Relaxed surfaces of SnZnNiCu (F-43m)

Miller indices refer to the conventional cell with roughly a = 6.0 Å. A slab's termination, or an adsorbate's site, needn't be the most stable one. Unless it was free, the lattice is the bulk crystal's, which may come from another functional.

A (110) slab (4 Cu, 4 Ni, 4 Sn and 4 Zn atoms), relaxed in RPBE with the first 8 atoms held:
16
Lattice="4.4072 0 0 0 6.2327 0 0 0 20.8907" pbc="T T F"
Zn 2.204 0 9.344
Cu 0 1.558 9.344
Sn 2.204 3.116 9.344
Ni 0 4.674 9.344
Sn 0 0 11.547
Ni 2.204 1.558 11.547
Zn 0 3.116 11.547
Cu 2.204 4.674 11.547
Sn 0 0.076 6.84
Zn 0 3.112 7.107
Cu 2.204 4.719 7.205
Ni 2.204 1.523 7.345
Ni 0 4.639 13.546
Cu 0 1.602 13.686
Zn 2.204 6.228 13.784
Sn 2.204 3.193 14.051

A (110) slab (4 Cu, 4 Ni, 4 Sn and 4 Zn atoms), relaxed in RPBE with the first 8 atoms held:
16
Lattice="4.4072 0 0 0 6.2327 0 0 0 20.8907" pbc="T T F"
Sn 0 0.076 5.59
Zn 0 3.112 5.857
Cu 2.204 4.719 5.955
Ni 2.204 1.523 6.095
Zn 2.204 0 8.094
Cu 0 1.558 8.094
Sn 2.204 3.116 8.094
Ni 0 4.674 8.094
Zn 0 3.084 10.232
Sn 0 6.23 10.282
Ni 2.204 1.689 10.433
Cu 2.204 4.451 10.507
Ni 0 4.564 12.246
Cu 0 1.674 12.375
Zn 2.204 6.224 12.468
Sn 2.204 3.185 12.998

A (110) slab with H added as an adsorbate (8 Cu, 1 H, 8 Ni, 8 Sn and 8 Zn atoms), relaxed in RPBE with the first 16 atoms held:
33
Lattice="4.4072 6.2327 0 -4.4072 6.2327 0 0 0 20.8907" pbc="T T F"
Sn 0 0.076 5.59
Sn 0 6.309 5.59
Zn 0 3.112 5.857
Zn 0 9.344 5.857
Cu -2.204 4.719 5.955
Cu 2.204 4.719 5.955
Ni -2.204 7.755 6.095
Ni 2.204 7.755 6.095
Cu 0 1.558 8.094
Sn -2.204 3.116 8.094
Sn 2.204 3.116 8.094
Ni 0 4.674 8.094
Zn -2.204 6.233 8.094
Zn 2.204 6.233 8.094
Cu 0 7.791 8.094
Ni 0 10.907 8.094
Sn -4.2 6.229 10.207
Zn 0.223 3.003 10.325
Sn 0.2 6.207 10.259
Ni -1.931 7.89 10.422
Ni 2.428 7.879 10.403
Zn 0.223 9.351 10.41
Cu -1.954 4.463 10.481
Cu 2.447 4.478 10.476
Ni 0.166 4.542 12.267
Ni 0.177 11.143 12.403
Cu 0.178 1.464 12.497
Zn -1.933 6.182 12.519
Zn 2.284 6.203 12.486
Cu 0.15 7.754 12.463
Sn -2.062 3.112 12.912
Sn -1.988 9.408 12.917
H -3.813 6.179 13.363

A (110) slab with H added as an adsorbate (8 Cu, 1 H, 8 Ni, 8 Sn and 8 Zn atoms), relaxed in RPBE with the first 16 atoms held:
33
Lattice="4.4072 6.2327 0 -4.4072 6.2327 0 0 0 20.8907" pbc="T T F"
Sn 0 0.076 5.59
Sn 0 6.309 5.59
Zn 0 3.112 5.857
Zn 0 9.344 5.857
Cu -2.204 4.719 5.955
Cu 2.204 4.719 5.955
Ni -2.204 7.755 6.095
Ni 2.204 7.755 6.095
Cu 0 1.558 8.094
Sn -2.204 3.116 8.094
Sn 2.204 3.116 8.094
Ni 0 4.674 8.094
Zn -2.204 6.233 8.094
Zn 2.204 6.233 8.094
Cu 0 7.791 8.094
Ni 0 10.907 8.094
Sn 0 6.232 10.208
Zn 0 9.233 10.313
Sn 0 12.44 10.26
Zn 0 3.134 10.389
Ni -2.236 7.89 10.425
Ni 2.236 7.89 10.425
Cu -2.212 4.472 10.489
Cu 2.212 4.472 10.489
Ni 0 10.757 12.262
Cu 0 1.553 12.445
Ni 0 4.922 12.414
Zn -2.302 6.2 12.495
Zn 2.302 6.2 12.495
Cu 0 7.705 12.501
Sn -2.166 3.151 12.927
Sn 2.166 3.151 12.927
H 0 6.206 13.413

A (110) slab (8 Cu, 8 Ni, 8 Sn and 8 Zn atoms), relaxed in RPBE with the first 16 atoms held:
32
Lattice="4.4072 6.2327 0 -4.4072 6.2327 0 0 0 20.8907" pbc="T T F"
Sn 0 0.076 5.59
Sn 0 6.309 5.59
Zn 0 3.112 5.857
Zn 0 9.344 5.857
Cu -2.204 4.719 5.955
Cu 2.204 4.719 5.955
Ni -2.204 7.755 6.095
Ni 2.204 7.755 6.095
Cu 0 1.558 8.094
Sn -2.204 3.116 8.094
Sn 2.204 3.116 8.094
Ni 0 4.674 8.094
Zn -2.204 6.233 8.094
Zn 2.204 6.233 8.094
Cu 0 7.791 8.094
Ni 0 10.907 8.094
Zn 0.079 3.083 10.234
Zn 0.079 9.317 10.233
Sn -4.332 6.227 10.277
Sn 0.075 6.227 10.277
Ni -2.111 7.916 10.42
Ni 2.295 7.916 10.419
Cu -2.113 4.457 10.498
Cu 2.293 4.458 10.497
Ni 0.08 4.565 12.246
Ni 0.081 10.799 12.247
Cu 0.077 1.666 12.378
Cu 0.077 7.899 12.377
Zn -2.128 6.226 12.461
Zn 2.279 6.226 12.461
Sn -2.127 3.178 12.972
Sn -2.127 9.412 12.972
